Relaxed structures from a DFT study of As on N's site in Si3N4 (P63/m)

They can include metastable forms and reference structures, such as a clean host or a free molecule. Learned potentials proposed many of the starting structures, and made any amorphous part.

A periodic cell (AsN95Si72, charge +2), relaxed in HSE06:
168
Lattice="0 -13.1593 0 11.3963 -6.5797 0 -3.7988 6.5797 11.6104" pbc="T T T"
N -0.001 -8.773 0.644
N 8.613 -15.323 0.712
Si 5.385 -14.691 0.716
Si 10.022 -14.326 0.69
N 5.162 -12.975 0.708
N 1.364 -11.197 0.712
N 8.988 -11.192 0.733
Si -0.203 -10.475 0.69
N 4.805 -8.768 0.733
Si 1.575 -8.097 0.69
N 1.416 -6.378 0.712
N 8.996 -6.358 0.733
N 5.175 -4.563 0.708
Si 3.577 -3.899 0.716
N 1.056 -2.201 0.708
N 3.798 -2.193 0.729
Si 2.431 -1.149 0.716
Si 7.397 -10.511 0.757
Si 9.202 -8.077 0.757
Si 6.191 -7.73 0.757
N 7.596 -8.773 0.932
N 10.384 -17.508 2.144
N 10.034 -13.398 2.144
Si 9.86 -11.693 2.143
Si 3.936 -9.273 2.143
N 2.372 -8.571 2.144
Si 8.994 -5.352 2.143
Si 7.814 -15.797 2.17
N 6.226 -15.117 2.173
N 2.38 -13.367 2.173
Si 5.104 -12.058 2.161
Si 2.175 -11.652 2.17
N 6.575 -11.121 2.17
N 3.769 -10.979 2.175
N 10.141 -8.483 2.17
N 6.073 -6.714 2.17
Si 1.405 -5.449 2.17
Si 5.998 -4.972 2.161
N 0.024 -4.405 2.175
N 2.788 -4.414 2.173
N 7.6 -4.355 2.175
Si 0.291 -2.709 2.161
N 8.611 -15.299 3.626
Si 5.384 -14.702 3.627
Si 10.031 -14.315 3.619
N 5.141 -12.988 3.621
N 9.021 -11.369 3.618
N 1.345 -11.211 3.626
Si 7.384 -10.964 3.645
Si -0.217 -10.473 3.619
N -0.001 -8.773 3.616
N 4.636 -8.708 3.618
Si 1.58 -8.11 3.619
Si 9.6 -7.861 3.645
Si 5.805 -7.493 3.645
N 1.437 -6.388 3.626
N 9.132 -6.241 3.618
N 5.175 -4.538 3.621
Si 3.568 -3.892 3.627
N 1.078 -2.212 3.621
N 3.798 -2.193 3.634
Si 2.441 -1.144 3.627
As 7.597 -8.773 4.081
Si 5.076 -12.099 5.101
Si 2.168 -11.656 5.082
N 6.579 -11.246 5.116
N 3.768 -10.989 5.078
Si 3.931 -9.284 5.089
N 2.376 -8.571 5.093
N -1.364 -6.815 5.093
N 5.964 -6.655 5.116
Si 1.411 -5.453 5.082
Si 8.986 -5.342 5.089
Si -1.524 -5.112 5.089
Si 5.976 -4.927 5.101
N 0.034 -4.401 5.078
N 2.791 -4.411 5.088
N 7.592 -4.349 5.078
Si 0.341 -2.712 5.101
Si 7.814 -2.63 5.082
N 6.222 -1.956 5.088
N -1.15 -1.838 5.116
N 2.381 -0.212 5.088
N -1.015 2.227 5.093
N 7.596 -8.773 6.096
N 8.61 -15.317 6.539
N 1.361 -11.202 6.539
N 9.004 -11.177 6.511
Si 7.39 -10.607 6.489
Si -0.207 -10.475 6.549
N 4.81 -8.789 6.511
Si 1.576 -8.1 6.549
Si -1.372 -7.744 6.549
Si 6.111 -7.676 6.489
N 1.422 -6.378 6.539
N 8.975 -6.351 6.511
N 3.798 -2.193 6.546
Si -2.108 -1.455 6.489
N 5.125 -12.997 6.565
N -0.001 -8.773 6.565
N 5.174 -4.52 6.565
Si 3.565 -3.89 6.554
N 1.094 -2.221 6.565
Si 5.384 -1.546 6.554
Si 2.444 -1.143 6.554
N 6.579 -10.984 7.946
N 6.19 -6.786 7.946
N -1.376 -1.968 7.946
Si 5.155 -12.019 7.984
N 3.793 -10.968 7.981
Si 3.999 -9.262 7.988
N 2.428 -8.549 7.986
N -1.409 -6.781 7.986
Si 1.385 -5.43 7.99
Si -1.577 -5.064 7.988
Si 6.006 -5.035 7.984
N 0.004 -4.389 7.981
N 2.778 -4.406 8.004
N 7.597 -4.381 7.981
Si 0.232 -2.684 7.984
Si 7.808 -2.664 7.99
N 6.224 -1.97 8.004
N 2.392 -0.203 8.004
Si -2.425 1.167 7.988
Si 2.201 1.516 7.99
N -1.022 2.171 7.986
N 7.597 -8.773 9.302
Si 7.389 -10.491 9.407
N -0.001 -8.773 9.439
N 4.821 -8.758 9.422
Si 1.589 -8.098 9.437
Si -1.38 -7.733 9.437
Si 6.212 -7.734 9.407
N 1.412 -6.374 9.438
N -2.425 -4.604 9.422
N 5.167 -4.619 9.437
N 1.012 -2.166 9.437
Si -2.208 -1.513 9.407
N -2.399 0.203 9.422
N 5.213 0.205 9.437
N 1.37 1.963 9.438
Si -0.212 2.672 9.437
N -2.785 4.411 9.438
Si 3.586 -3.909 9.453
N 3.798 -2.193 9.488
Si 5.39 -1.519 9.454
Si 2.417 -1.151 9.453
Si 5.178 -11.999 10.876
N 3.8 -10.965 10.881
N 6.578 -10.977 10.856
Si 4.008 -9.251 10.877
N 2.43 -8.547 10.88
N -1.412 -6.78 10.881
N 6.197 -6.788 10.856
Si 1.374 -5.427 10.886
Si -1.591 -5.062 10.877
Si 6.012 -5.065 10.876
N -0.002 -4.384 10.881
N 2.782 -4.397 10.915
N 7.596 -4.388 10.881
Si 0.204 -2.674 10.876
Si 7.81 -2.675 10.886
N -1.381 -1.973 10.856
N 6.214 -1.971 10.915
N 2.397 -0.212 10.915
Si -2.42 1.154 10.877
Si 2.209 1.523 10.886
N -1.021 2.168 10.88

A periodic cell (AsN95Si72), relaxed in HSE06:
168
Lattice="0 -13.1593 0 11.3963 -6.5797 0 -3.7988 6.5797 11.6104" pbc="T T T"
N 8.6 -15.271 0.735
Si 5.38 -14.672 0.733
Si 10.019 -14.298 0.732
N 5.202 -12.944 0.728
N 1.357 -11.214 0.724
N 8.982 -11.204 0.727
Si -0.224 -10.502 0.725
Si 7.409 -10.48 0.725
N -0.041 -8.792 0.727
N 7.736 -8.786 0.721
Si 1.559 -8.164 0.727
Si 9.308 -8.1 0.718
As 4.485 -7.905 0.728
Si 6.618 -7.519 0.726
N 1.408 -6.425 0.728
N 8.975 -6.383 0.723
N 5.207 -4.611 0.728
Si 3.605 -3.93 0.728
N 1.044 -2.199 0.716
N 3.802 -2.208 0.729
Si 2.429 -1.163 0.721
N 10.377 -17.579 2.178
Si 7.811 -15.782 2.179
N 6.216 -15.116 2.18
N 2.391 -13.372 2.17
N 10 -13.36 2.189
Si 5.18 -11.998 2.179
Si 2.188 -11.651 2.18
Si 9.818 -11.643 2.18
N 3.788 -10.981 2.205
N 6.57 -10.952 2.166
N 10.087 -8.533 2.184
Si 1.39 -5.464 2.176
Si 8.966 -5.418 2.189
Si 6.055 -5.003 2.2
N 0.019 -4.406 2.172
N 2.791 -4.433 2.177
N 7.631 -4.327 2.173
Si 0.253 -2.697 2.172
Si 3.906 -9.271 2.337
N 2.263 -8.692 2.251
N 6.452 -6.682 2.263
N 8.589 -15.297 3.637
Si 5.387 -14.673 3.633
Si 9.994 -14.301 3.644
N 5.212 -12.948 3.627
N 1.352 -11.211 3.635
N 8.971 -11.187 3.622
Si -0.229 -10.5 3.637
Si 7.388 -10.479 3.625
N 7.612 -8.771 3.619
Si 9.205 -8.092 3.617
Si 6.243 -7.716 3.644
N 1.404 -6.395 3.64
N 9.038 -6.37 3.634
N 5.176 -4.604 3.634
Si 3.587 -3.912 3.629
N 1.045 -2.193 3.621
N 3.802 -2.197 3.627
Si 2.429 -1.154 3.623
N -0.06 -8.785 3.683
N 4.806 -8.719 3.714
Si 1.521 -8.125 3.676
Si 5.172 -11.999 5.078
Si 2.202 -11.638 5.081
N 3.793 -10.955 5.094
N 6.576 -10.982 5.071
Si 3.997 -9.236 5.142
N 2.398 -8.562 5.113
N -1.414 -6.772 5.09
N 6.194 -6.777 5.101
Si 1.378 -5.433 5.083
Si 8.976 -5.428 5.084
Si -1.594 -5.052 5.08
Si 6.009 -5.058 5.088
N 0 -4.388 5.072
N 2.782 -4.416 5.08
N 7.598 -4.384 5.075
Si 0.215 -2.677 5.055
Si 7.801 -2.669 5.08
N -1.369 -1.974 5.065
N 6.218 -1.97 5.082
N 2.402 -0.2 5.068
N -1.027 2.171 5.093
N 8.614 -15.33 6.526
N 5.201 -12.955 6.524
N 1.367 -11.192 6.533
N 8.964 -11.184 6.526
Si -0.218 -10.488 6.539
Si 7.379 -10.483 6.524
N 7.586 -8.77 6.511
Si 9.177 -8.102 6.506
Si -1.384 -7.728 6.534
Si 6.212 -7.725 6.545
N 1.401 -6.373 6.541
N 9 -6.38 6.529
N 5.171 -4.602 6.535
Si 3.585 -3.907 6.531
N 1.018 -2.164 6.492
N 3.796 -2.194 6.529
Si 5.386 -1.52 6.53
Si 2.422 -1.149 6.515
N -0.012 -8.773 6.554
N 4.808 -8.74 6.577
Si 1.575 -8.099 6.557
Si 0.2 -2.657 7.924
Si 5.176 -12.008 7.974
N 3.797 -10.964 7.996
N 6.569 -10.988 7.967
Si 3.997 -9.248 8.012
N 2.413 -8.552 8.001
N -1.406 -6.779 7.983
N 6.186 -6.769 7.987
Si 1.374 -5.418 7.986
Si -1.598 -5.056 7.977
Si 6.007 -5.051 7.985
N -0.006 -4.375 7.972
N 2.78 -4.403 7.986
N 7.6 -4.388 7.98
Si 7.816 -2.677 7.974
N -1.399 -1.985 7.953
N 6.232 -1.97 7.975
N 2.402 -0.201 7.959
Si -2.421 1.144 7.983
Si 2.208 1.518 7.978
N -1.019 2.163 7.99
Si 7.368 -10.5 9.424
N 0 -8.776 9.445
N 7.537 -8.785 9.382
N 4.79 -8.716 9.448
Si 1.584 -8.093 9.446
Si -1.373 -7.733 9.429
Si 6.196 -7.72 9.431
N 1.412 -6.367 9.438
N -2.447 -4.63 9.424
N 5.175 -4.605 9.441
Si 3.591 -3.9 9.434
N 3.816 -2.192 9.432
N 1.009 -2.14 9.352
Si -2.277 -1.547 9.388
Si 5.41 -1.513 9.427
Si 2.448 -1.137 9.417
N -2.395 0.183 9.427
N 5.241 0.209 9.422
N 1.375 1.972 9.432
Si -0.213 2.668 9.439
N -2.756 4.387 9.417
Si 0.107 -2.691 10.729
N -1.536 -2.112 10.814
N 2.655 -0.103 10.798
Si 5.166 -11.999 10.869
N 6.578 -11 10.883
N 3.831 -10.907 10.895
Si 4.011 -9.203 10.902
N 2.416 -8.537 10.896
N -1.41 -6.793 10.883
N 6.202 -6.78 10.885
Si 1.381 -5.417 10.886
Si -1.611 -5.071 10.879
Si 6.02 -5.062 10.885
N -0.011 -4.401 10.86
N 2.772 -4.373 10.893
N 7.617 -4.406 10.884
N 6.289 -1.953 10.862
Si -2.408 1.115 10.889
Si 2.256 1.576 10.865
N -1.008 2.146 10.891
Si -3.545 3.882 10.869

A periodic cell (AsN95Si72, charge +2), relaxed in DD-r2SCAN (24.8% exact exchange):
168
Lattice="0 -13.1054 0 11.3496 -6.5527 0 -3.7832 6.5527 11.5686" pbc="T T T"
N -0.001 -8.737 0.644
N 8.576 -15.261 0.71
Si 5.362 -14.627 0.713
Si 9.98 -14.269 0.688
N 5.141 -12.919 0.706
N 1.361 -11.152 0.71
N 8.953 -11.148 0.731
Si -0.2 -10.433 0.688
N 4.784 -8.733 0.731
Si 1.568 -8.062 0.688
N 1.41 -6.35 0.71
N 8.96 -6.33 0.731
N 5.157 -4.547 0.706
Si 3.566 -3.884 0.713
N 1.05 -2.193 0.706
N 3.782 -2.184 0.727
Si 2.419 -1.147 0.713
Si 7.369 -10.468 0.754
Si 9.163 -8.042 0.754
Si 6.165 -7.701 0.754
N 7.566 -8.737 0.925
N 10.343 -17.436 2.137
N 9.993 -13.345 2.137
Si 9.821 -11.647 2.136
Si 3.918 -9.235 2.136
N 2.361 -8.535 2.137
Si 8.958 -5.329 2.136
Si 7.779 -15.731 2.162
N 6.199 -15.053 2.166
N 2.369 -13.316 2.166
Si 5.086 -12.006 2.154
Si 2.167 -11.608 2.162
N 6.551 -11.073 2.163
N 3.754 -10.934 2.168
N 10.096 -8.448 2.163
N 6.05 -6.69 2.163
Si 1.402 -5.425 2.162
Si 5.975 -4.955 2.154
N 0.025 -4.387 2.167
N 2.78 -4.395 2.166
N 7.569 -4.337 2.168
Si 0.287 -2.698 2.154
N 8.574 -15.238 3.613
Si 5.361 -14.638 3.614
Si 9.988 -14.259 3.606
N 5.118 -12.932 3.608
N 8.987 -11.322 3.606
N 1.342 -11.167 3.613
Si 7.358 -10.919 3.632
Si -0.213 -10.431 3.606
N -0.001 -8.737 3.604
N 4.616 -8.675 3.606
Si 1.573 -8.074 3.606
Si 9.559 -7.827 3.632
Si 5.781 -7.466 3.632
N 1.432 -6.36 3.613
N 9.094 -6.214 3.606
N 5.157 -4.52 3.608
Si 3.558 -3.877 3.614
N 1.072 -2.206 3.608
N 3.783 -2.184 3.621
Si 2.429 -1.143 3.614
As 7.566 -8.737 4.07
Si 5.059 -12.047 5.083
Si 2.16 -11.612 5.064
N 6.556 -11.199 5.098
N 3.752 -10.945 5.06
Si 3.913 -9.247 5.071
N 2.365 -8.536 5.075
N -1.358 -6.789 5.075
N 5.939 -6.631 5.098
Si 1.409 -5.429 5.064
Si 8.95 -5.318 5.071
Si -1.515 -5.093 5.071
Si 5.953 -4.911 5.083
N 0.035 -4.383 5.06
N 2.783 -4.393 5.07
N 7.561 -4.331 5.06
Si 0.336 -2.701 5.083
Si 7.779 -2.618 5.064
N 6.195 -1.945 5.07
N -1.147 -1.828 5.098
N 2.37 -0.215 5.07
N -1.009 2.219 5.075
N 7.566 -8.737 6.075
N 8.573 -15.256 6.516
N 5.105 -12.941 6.542
N 1.358 -11.158 6.516
N 8.97 -11.133 6.488
Si 7.362 -10.566 6.467
Si -0.203 -10.433 6.525
N 4.789 -8.755 6.488
N -0.001 -8.737 6.541
Si 1.569 -8.065 6.525
Si -1.368 -7.714 6.525
Si 6.083 -7.646 6.467
N 1.416 -6.35 6.516
N 8.938 -6.323 6.488
N 5.156 -4.504 6.542
Si 3.555 -3.875 6.531
N 1.087 -2.214 6.542
N 3.782 -2.184 6.522
Si 5.361 -1.536 6.531
Si -2.098 -1.446 6.467
Si 2.432 -1.142 6.531
N 6.555 -10.938 7.918
N 6.165 -6.761 7.918
N -1.372 -1.959 7.918
Si 5.136 -11.968 7.956
N 3.778 -10.924 7.953
Si 3.98 -9.224 7.96
N 2.416 -8.514 7.957
N -1.402 -6.756 7.958
Si 1.381 -5.407 7.962
Si -1.569 -5.046 7.96
Si 5.983 -5.017 7.956
N 0.004 -4.371 7.953
N 2.769 -4.386 7.975
N 7.566 -4.363 7.953
Si 0.229 -2.673 7.956
Si 7.774 -2.652 7.962
N 6.196 -1.961 7.975
N 2.382 -0.206 7.975
Si -2.413 1.165 7.96
Si 2.193 1.506 7.962
N -1.016 2.164 7.957
N 7.566 -8.737 9.271
Si 7.362 -10.449 9.373
N -0.001 -8.737 9.405
N 4.8 -8.723 9.388
Si 1.582 -8.063 9.404
Si -1.376 -7.704 9.404
Si 6.185 -7.705 9.373
N 1.407 -6.346 9.404
N -2.413 -4.587 9.388
N 5.149 -4.601 9.404
Si 3.574 -3.894 9.419
N 1.007 -2.159 9.404
Si -2.2 -1.505 9.373
Si 5.367 -1.51 9.42
Si 2.406 -1.149 9.419
N -2.389 0.204 9.388
N 5.192 0.207 9.404
N 1.367 1.954 9.404
Si -0.208 2.661 9.404
N -2.776 4.392 9.404
N 3.782 -2.184 9.452
Si 5.159 -11.948 10.838
N 3.785 -10.92 10.842
N 6.553 -10.931 10.817
Si 3.989 -9.212 10.839
N 2.418 -8.511 10.842
N -1.405 -6.755 10.842
N 6.172 -6.763 10.817
Si 1.37 -5.403 10.847
Si -1.584 -5.044 10.839
Si 5.989 -5.047 10.838
N -0.002 -4.367 10.842
N 7.565 -4.371 10.842
Si 0.2 -2.663 10.838
Si 7.776 -2.664 10.847
N -1.378 -1.965 10.817
Si -2.407 1.151 10.839
Si 2.201 1.514 10.847
N -1.014 2.161 10.842
N 2.773 -4.378 10.875
N 6.187 -1.962 10.876
N 2.388 -0.213 10.875

A periodic cell (AsN95Si72), relaxed in DD-r2SCAN (24.8% exact exchange):
168
Lattice="0 -13.1054 0 11.3496 -6.5527 0 -3.7832 6.5527 11.5686" pbc="T T T"
N 8.562 -15.213 0.732
Si 5.358 -14.61 0.73
Si 9.974 -14.243 0.728
N 5.18 -12.89 0.724
N 1.354 -11.171 0.721
N 8.947 -11.16 0.723
Si -0.221 -10.461 0.722
Si 7.382 -10.437 0.721
N -0.043 -8.758 0.724
N 7.705 -8.749 0.718
Si 1.548 -8.13 0.724
Si 9.27 -8.064 0.715
As 4.47 -7.889 0.724
Si 6.587 -7.494 0.722
N 1.402 -6.399 0.724
N 8.946 -6.354 0.72
N 5.19 -4.595 0.725
Si 3.594 -3.917 0.725
N 1.038 -2.194 0.713
N 3.788 -2.201 0.726
Si 2.418 -1.163 0.718
N 10.338 -17.506 2.17
Si 7.777 -15.72 2.171
N 6.189 -15.054 2.172
N 2.381 -13.322 2.162
N 9.959 -13.31 2.181
Si 5.16 -11.947 2.17
Si 2.18 -11.609 2.171
Si 9.779 -11.599 2.171
N 3.772 -10.937 2.197
N 6.545 -10.908 2.158
N 2.249 -8.656 2.242
N 10.044 -8.499 2.176
Si 1.387 -5.441 2.168
Si 8.934 -5.395 2.18
Si 6.033 -4.988 2.191
N 0.019 -4.39 2.164
N 2.783 -4.416 2.168
N 7.601 -4.312 2.165
Si 0.25 -2.688 2.164
Si 3.883 -9.235 2.331
N 6.426 -6.66 2.253
N 8.553 -15.238 3.623
Si 5.364 -14.612 3.619
Si 9.951 -14.246 3.631
N 5.19 -12.894 3.614
N 1.35 -11.168 3.622
N 8.937 -11.143 3.608
Si -0.224 -10.458 3.625
Si 7.361 -10.438 3.611
N 7.581 -8.737 3.606
Si 9.167 -8.058 3.604
Si 6.217 -7.688 3.63
N 1.399 -6.368 3.626
N 9.002 -6.343 3.62
N 5.158 -4.589 3.62
Si 3.576 -3.899 3.615
N 1.039 -2.187 3.607
N 3.787 -2.19 3.613
Si 2.418 -1.153 3.61
N -0.06 -8.75 3.669
N 4.783 -8.685 3.7
Si 1.514 -8.091 3.662
Si 0.212 -2.667 5.037
N -1.365 -1.967 5.046
N 2.393 -0.204 5.049
Si 5.153 -11.95 5.06
Si 2.195 -11.595 5.063
N 3.778 -10.911 5.075
N 6.551 -10.937 5.052
Si 3.978 -9.199 5.124
N 2.386 -8.528 5.094
N 6.17 -6.753 5.082
N -1.408 -6.748 5.071
Si 1.374 -5.41 5.064
Si 8.941 -5.406 5.065
Si -1.586 -5.036 5.061
Si 5.986 -5.042 5.069
N 0.001 -4.372 5.053
N 2.773 -4.398 5.061
N 7.567 -4.368 5.057
Si 7.767 -2.659 5.061
N 6.191 -1.962 5.063
N -1.02 2.162 5.075
N 8.577 -15.271 6.502
N 5.18 -12.901 6.5
N 1.364 -11.149 6.509
N 8.93 -11.14 6.502
Si -0.214 -10.447 6.515
Si 7.352 -10.442 6.499
N -0.012 -8.738 6.53
N 7.555 -8.735 6.487
Si 1.568 -8.064 6.533
Si 9.139 -8.068 6.482
Si -1.38 -7.701 6.51
Si 6.186 -7.697 6.521
N 8.963 -6.353 6.505
N 1.396 -6.346 6.517
N 5.153 -4.585 6.511
Si 3.574 -3.893 6.507
N 1.013 -2.158 6.468
N 3.781 -2.187 6.505
Si 5.363 -1.512 6.506
Si 2.411 -1.148 6.491
N 4.786 -8.707 6.552
Si 5.157 -11.958 7.945
N 6.545 -10.943 7.937
Si -1.59 -5.04 7.947
N -0.006 -4.359 7.942
Si 7.781 -2.667 7.945
Si 0.197 -2.647 7.894
N -1.395 -1.977 7.923
N 6.205 -1.963 7.946
N 2.393 -0.204 7.93
Si 2.201 1.508 7.949
N 3.782 -10.921 7.966
Si 3.978 -9.211 7.982
N 2.401 -8.517 7.971
N -1.399 -6.756 7.953
N 6.161 -6.746 7.958
Si 1.37 -5.395 7.956
Si 5.984 -5.034 7.955
N 2.771 -4.385 7.956
N 7.57 -4.372 7.951
Si -2.408 1.14 7.954
N -1.012 2.154 7.961
N 7.506 -8.75 9.347
N 1.002 -2.133 9.318
Si 7.341 -10.458 9.388
N 0.001 -8.742 9.411
N 4.769 -8.684 9.413
Si 1.577 -8.058 9.411
Si -1.369 -7.706 9.394
Si 6.168 -7.692 9.396
N 1.406 -6.34 9.403
N -2.434 -4.614 9.389
N 5.156 -4.589 9.407
Si 3.58 -3.886 9.399
N 3.801 -2.185 9.397
Si -2.269 -1.539 9.354
Si 5.388 -1.506 9.393
Si 2.437 -1.136 9.383
N -2.385 0.183 9.392
N 5.219 0.209 9.388
N 1.373 1.961 9.398
Si -0.209 2.654 9.405
N -2.746 4.366 9.383
Si 0.1 -2.682 10.687
Si 5.15 -11.948 10.83
N 6.554 -10.954 10.842
N -1.404 -6.77 10.843
N 6.176 -6.756 10.845
Si 1.377 -5.394 10.847
Si -1.604 -5.056 10.839
Si 5.997 -5.045 10.845
N -0.012 -4.384 10.82
N 7.586 -4.389 10.844
N -1.534 -2.103 10.775
N 6.261 -1.946 10.823
N 2.644 -0.108 10.76
Si -2.396 1.111 10.849
Si 2.249 1.564 10.826
Si -3.533 3.865 10.829
N 3.817 -10.865 10.855
Si 3.992 -9.167 10.862
N 2.404 -8.502 10.856
N 2.763 -4.355 10.853
N -1.001 2.136 10.852

A periodic cell (AsN95Si72, charge +2), relaxed in r2SCAN:
168
Lattice="0 -13.173 0 11.4081 -6.5865 0 -3.8027 6.5865 11.6245" pbc="T T T"
N -0.001 -8.782 0.647
N 8.621 -15.339 0.714
Si 5.39 -14.703 0.717
Si 10.031 -14.342 0.691
N 5.167 -12.986 0.709
N 1.367 -11.21 0.714
N 9 -11.205 0.734
Si -0.201 -10.487 0.691
N 4.809 -8.779 0.734
Si 1.576 -8.103 0.691
N 1.418 -6.384 0.714
N 9.006 -6.362 0.734
N 5.183 -4.569 0.709
Si 3.585 -3.904 0.717
N 1.056 -2.205 0.71
N 3.802 -2.196 0.731
Si 2.431 -1.153 0.717
Si 7.408 -10.524 0.758
Si 9.212 -8.082 0.758
Si 6.195 -7.74 0.758
N 7.605 -8.782 0.933
N 10.396 -17.526 2.147
N 10.045 -13.414 2.147
Si 9.872 -11.707 2.147
Si 3.938 -9.283 2.146
N 2.374 -8.579 2.147
Si 9.004 -5.356 2.146
Si 7.819 -15.812 2.173
N 6.231 -15.129 2.176
N 2.38 -13.384 2.177
Si 5.111 -12.068 2.164
Si 2.177 -11.668 2.173
N 6.585 -11.135 2.172
N 3.772 -10.991 2.178
N 10.152 -8.489 2.172
N 6.077 -6.722 2.172
Si 1.41 -5.453 2.173
Si 6.006 -4.979 2.164
N 0.026 -4.41 2.178
N 2.795 -4.419 2.176
N 7.608 -4.359 2.178
Si 0.29 -2.712 2.164
N 8.618 -15.315 3.631
Si 5.389 -14.713 3.631
Si 10.04 -14.332 3.624
N 5.144 -12.999 3.626
N 9.034 -11.379 3.623
N 1.348 -11.224 3.63
Si 7.395 -10.975 3.649
Si -0.215 -10.485 3.624
N -0.001 -8.782 3.62
N 4.641 -8.721 3.623
Si 1.581 -8.116 3.624
Si 9.609 -7.867 3.649
Si 5.81 -7.504 3.649
N 1.44 -6.393 3.63
N 9.139 -6.245 3.623
N 5.184 -4.543 3.626
Si 3.576 -3.897 3.631
N 1.079 -2.218 3.626
N 3.802 -2.196 3.639
Si 2.441 -1.149 3.632
As 7.605 -8.782 4.069
Si 5.085 -12.108 5.107
Si 2.17 -11.672 5.088
N 6.59 -11.258 5.122
N 3.771 -11.001 5.084
Si 3.933 -9.295 5.096
N 2.378 -8.58 5.1
N -1.365 -6.823 5.1
N 5.968 -6.665 5.122
Si 1.416 -5.457 5.088
Si 8.996 -5.346 5.096
Si -1.523 -5.119 5.096
Si 5.984 -4.936 5.107
N 0.035 -4.406 5.084
N 2.798 -4.417 5.094
N 7.6 -4.352 5.084
Si 0.337 -2.715 5.107
Si 7.819 -2.631 5.089
N 6.227 -1.954 5.094
N -1.152 -1.836 5.122
N 2.381 -0.216 5.094
N -1.015 2.23 5.1
N 7.605 -8.782 6.112
N 8.617 -15.333 6.548
N 1.364 -11.216 6.548
N 9.016 -11.191 6.52
Si 7.401 -10.62 6.498
N 4.812 -8.8 6.52
Si 6.115 -7.686 6.498
N 1.425 -6.384 6.548
N 8.985 -6.355 6.52
Si -2.11 -1.453 6.498
N 5.131 -13.008 6.573
Si -0.204 -10.487 6.557
N -0.001 -8.782 6.573
Si 1.577 -8.106 6.557
Si -1.375 -7.753 6.557
N 5.182 -4.527 6.573
Si 3.574 -3.896 6.562
N 1.093 -2.225 6.573
N 3.802 -2.196 6.554
Si 5.388 -1.544 6.562
Si 2.444 -1.148 6.562
Si 5.162 -12.03 7.994
N 3.797 -10.98 7.992
N 6.589 -10.997 7.956
Si 4 -9.272 7.998
N 2.429 -8.558 7.996
N -1.41 -6.79 7.996
N 6.194 -6.794 7.956
Si 1.389 -5.435 8
Si -1.577 -5.073 7.998
Si 6.013 -5.043 7.994
N 0.005 -4.394 7.992
N 2.784 -4.41 8.014
N 7.605 -4.385 7.992
Si 0.231 -2.687 7.994
Si 7.814 -2.666 8
N -1.377 -1.968 7.956
N 6.229 -1.97 8.014
N 2.393 -0.207 8.014
Si -2.425 1.171 7.998
Si 2.203 1.514 8
N -1.021 2.175 7.996
N 7.605 -8.782 9.314
Si 7.4 -10.503 9.418
N 4.824 -8.768 9.434
Si 1.59 -8.104 9.449
Si -1.383 -7.743 9.449
Si 6.216 -7.744 9.418
N 1.415 -6.379 9.45
N -2.425 -4.611 9.434
N 5.175 -4.624 9.449
N 1.012 -2.17 9.449
Si -2.21 -1.512 9.418
N -2.401 0.205 9.434
N 5.218 0.208 9.449
N 1.373 1.963 9.45
Si -0.209 2.674 9.449
N -2.79 4.415 9.45
N -0.001 -8.782 9.451
Si 3.593 -3.914 9.465
N 3.802 -2.196 9.5
Si 5.395 -1.517 9.465
Si 2.418 -1.155 9.465
Si 5.185 -12.009 10.89
N 3.804 -10.976 10.894
N 6.587 -10.988 10.869
Si 4.01 -9.259 10.891
N 2.431 -8.555 10.894
N -1.413 -6.79 10.895
N 6.203 -6.798 10.869
Si 1.377 -5.431 10.899
Si -1.592 -5.07 10.891
Si 6.02 -5.073 10.89
N -0.003 -4.39 10.894
N 2.788 -4.402 10.928
N 7.605 -4.393 10.894
Si 0.201 -2.677 10.89
Si 7.816 -2.678 10.899
N -1.384 -1.974 10.869
N 6.22 -1.971 10.928
N 2.399 -0.214 10.928
Si -2.419 1.157 10.891
Si 2.213 1.522 10.899
N -1.019 2.171 10.894
